Relaxed structures from a DFT study of these cases:
- a 2-atom Bi cluster on bare monoclinic HfO2(-111)
- a single Bi adatom on bare monoclinic HfO2(-111)
- a 3-atom Bi cluster on bare monoclinic HfO2(-111)
- a 4-atom Bi cluster on bare monoclinic HfO2(-111)
- a 5-atom Bi cluster on bare monoclinic HfO2(-111)
- a 6-atom Bi cluster on bare monoclinic HfO2(-111)

They can include metastable forms and reference structures, such as a clean host or a free molecule. Learned potentials proposed many of the starting structures, and made any amorphous part.

A slab (Bi6Hf36O72), relaxed in PBEsol with the first 36 atoms held:
114
Lattice="11.8704 0 0 -4.9449 11.0328 0 0 0 27.3" pbc="T T F"
O 7.924 3.174 2
O 2.319 6.852 2
O -3.286 10.529 2
O 10.59 0.416 2.448
O 4.985 4.093 2.448
O -0.62 7.771 2.448
O 4.385 0.5 2.553
O -1.22 4.177 2.553
O 5.045 7.855 2.553
O 8.164 0.628 2.949
Hf 9.442 2.306 2.904
O 2.559 4.306 2.949
Hf 3.837 5.984 2.904
O -3.046 7.983 2.949
Hf -1.768 9.662 2.904
O 1.771 1.988 3.136
O 8.036 5.665 3.136
O 2.431 9.343 3.136
Hf 3.79 2.556 3.16
Hf -1.815 6.234 3.16
Hf 4.451 9.911 3.16
Hf 6.25 0.095 3.445
Hf 0.579 0.316 3.425
Hf 0.645 3.772 3.445
Hf 6.844 3.994 3.425
Hf 6.91 7.45 3.445
Hf 1.239 7.671 3.425
O 5.826 2.098 3.943
O 0.221 5.776 3.943
O 6.486 9.454 3.943
O -0.571 2.208 4.154
O 5.695 5.886 4.154
O 0.09 9.564 4.154
O 8.513 3.06 4.492
O 2.908 6.738 4.492
O -2.697 10.416 4.492
O 3.732 2.902 5.131
O -1.873 6.573 5.125
O 4.397 10.244 5.132
O 6.639 0.176 5.496
O 1.027 3.842 5.497
O 7.295 7.54 5.494
O 0.235 0.268 5.728
O 6.494 3.939 5.731
O 0.887 7.625 5.727
Hf 5.479 2.023 6.022
Hf -0.112 5.699 6.038
Hf 6.139 9.368 6.026
O 4.21 0.43 6.172
O -1.388 4.098 6.211
O 4.865 7.784 6.196
Hf -0.291 2.243 6.276
Hf 5.982 5.929 6.268
Hf 0.382 9.598 6.274
Hf 8.534 3.528 6.491
Hf 2.914 7.192 6.515
Hf -2.67 10.891 6.479
O 9.637 1.665 6.557
O 4.054 5.35 6.581
O -1.562 9.041 6.589
Hf 8.373 0.076 6.744
Hf -2.827 7.439 6.742
Hf 2.761 3.792 6.755
O 8.021 5.512 7.042
O 1.758 1.843 7.058
O 2.425 9.182 7.056
O 1.623 5.596 7.247
O 7.221 1.912 7.277
O -3.984 9.284 7.271
O 4.501 2.869 7.628
O -1.119 6.56 7.615
O 5.19 10.249 7.641
O -0.276 2.65 8.316
O 6.029 6.463 8.267
O 0.43 10.143 8.27
O 8.858 3.545 8.603
O -2.388 10.962 8.604
O 3.227 7.228 8.66
O 8.046 -0.001 8.832
O 2.412 3.687 8.847
O -3.162 7.373 8.836
Hf 1.476 1.744 9.251
Hf 7.624 1.99 9.328
Hf 7.663 5.459 9.287
Hf 2.085 9.113 9.322
Hf -3.597 9.377 9.317
O 0.826 7.486 9.432
Hf 2.026 5.689 9.452
Hf 4.492 3.217 9.587
O 6.509 3.78 9.56
Hf -1.139 6.901 9.608
Hf 5.138 10.584 9.608
O 0.239 0.141 9.674
O 0.038 5.128 9.704
Hf -1.227 3.497 9.849
O 5.732 1.473 9.905
Hf 5.089 7.151 9.877
O 6.377 8.848 9.86
Hf -0.504 10.822 9.87
O 4.047 5.203 10.081
O 9.49 1.603 10.236
O -1.739 9.012 10.193
O 3.269 1.681 10.319
O -2.37 5.325 10.266
O 3.95 9.053 10.301
O 0.411 2.658 10.81
O 6.636 6.274 10.762
O 0.979 9.893 10.773
Bi 2.171 6.123 12.52
Bi 1.257 3.356 12.757
Bi 9.112 6.126 13.016
Bi -0.241 7.785 13.095
Bi -1.425 3.64 14.031
Bi -1.169 6.243 15.518

A slab (Bi6Hf36O72), relaxed in rev-vdW-DF2 with the first 36 atoms held:
114
Lattice="11.8704 0 0 -4.9449 11.0328 0 0 0 27.3" pbc="T T F"
O 7.924 3.174 2
O 2.319 6.852 2
O -3.286 10.529 2
O 10.59 0.416 2.448
O 4.985 4.093 2.448
O -0.62 7.771 2.448
O 4.385 0.5 2.553
O -1.22 4.177 2.553
O 5.045 7.855 2.553
O 8.164 0.628 2.949
Hf 9.442 2.306 2.904
O 2.559 4.306 2.949
Hf 3.837 5.984 2.904
O -3.046 7.983 2.949
Hf -1.768 9.662 2.904
O 1.771 1.988 3.136
O 8.036 5.665 3.136
O 2.431 9.343 3.136
Hf 3.79 2.556 3.16
Hf -1.815 6.234 3.16
Hf 4.451 9.911 3.16
Hf 6.25 0.095 3.445
Hf 0.579 0.316 3.425
Hf 0.645 3.772 3.445
Hf 6.844 3.994 3.425
Hf 6.91 7.45 3.445
Hf 1.239 7.671 3.425
O 5.826 2.098 3.943
O 0.221 5.776 3.943
O 6.486 9.454 3.943
O -0.571 2.208 4.154
O 5.695 5.886 4.154
O 0.09 9.564 4.154
O 8.513 3.06 4.492
O 2.908 6.738 4.492
O -2.697 10.416 4.492
O 3.729 2.906 5.146
O -1.876 6.577 5.138
O 4.394 10.246 5.147
O 6.644 0.179 5.511
O 1.032 3.844 5.511
O 7.299 7.542 5.509
O 0.231 0.266 5.748
O 0.884 7.623 5.75
O 6.49 3.937 5.752
Hf 5.479 2.026 6.044
Hf 6.139 9.372 6.049
Hf -0.112 5.702 6.06
O 4.208 0.429 6.189
O -1.39 4.097 6.23
O 4.863 7.784 6.217
Hf -0.291 2.244 6.299
Hf 5.982 5.93 6.292
Hf 0.382 9.6 6.3
Hf 8.531 3.521 6.512
Hf 2.912 7.188 6.538
Hf -2.673 10.886 6.499
O 9.636 1.66 6.577
O 4.053 5.345 6.606
O -1.563 9.036 6.613
Hf 8.372 0.067 6.774
Hf 2.758 3.782 6.785
Hf -2.83 7.43 6.769
O 1.758 1.841 7.086
O 8.022 5.508 7.069
O 2.424 9.179 7.087
O 7.212 1.905 7.318
O 1.615 5.591 7.288
O -3.992 9.279 7.311
O 4.502 2.857 7.675
O -1.12 6.547 7.657
O 5.195 10.241 7.688
O 6.024 6.455 8.309
O 0.422 10.14 8.316
O -0.285 2.639 8.358
O 8.863 3.537 8.636
O -2.385 10.959 8.639
O 3.231 7.226 8.7
O 2.409 3.683 8.895
O -3.165 7.368 8.88
O 3.102 11.026 8.879
Hf 1.472 1.742 9.304
Hf 7.664 5.456 9.338
Hf 7.62 1.985 9.384
Hf 2.082 9.113 9.377
Hf -3.6 9.373 9.371
Hf 2.022 5.686 9.51
O 0.82 7.486 9.481
Hf 4.487 3.211 9.647
O 6.506 3.778 9.61
O 0.237 0.138 9.74
Hf -1.145 6.894 9.663
Hf 5.134 10.577 9.672
O 0.035 5.121 9.767
Hf -1.235 3.488 9.909
Hf 5.084 7.141 9.939
O 6.375 8.837 9.917
Hf -0.513 10.815 9.937
O 5.73 1.466 9.973
O 4.042 5.198 10.159
O 9.481 1.602 10.316
O -2.376 5.315 10.337
O -1.748 9.007 10.27
O 3.259 1.672 10.396
O 3.943 9.045 10.383
O 6.643 6.269 10.827
O 0.983 9.887 10.843
O 0.412 2.651 10.873
Bi 2.149 6.12 12.605
Bi 1.227 3.318 12.863
Bi 9.025 6.153 13.152
Bi -0.285 7.794 13.24
Bi -1.52 3.595 14.089
Bi -1.216 6.189 15.661
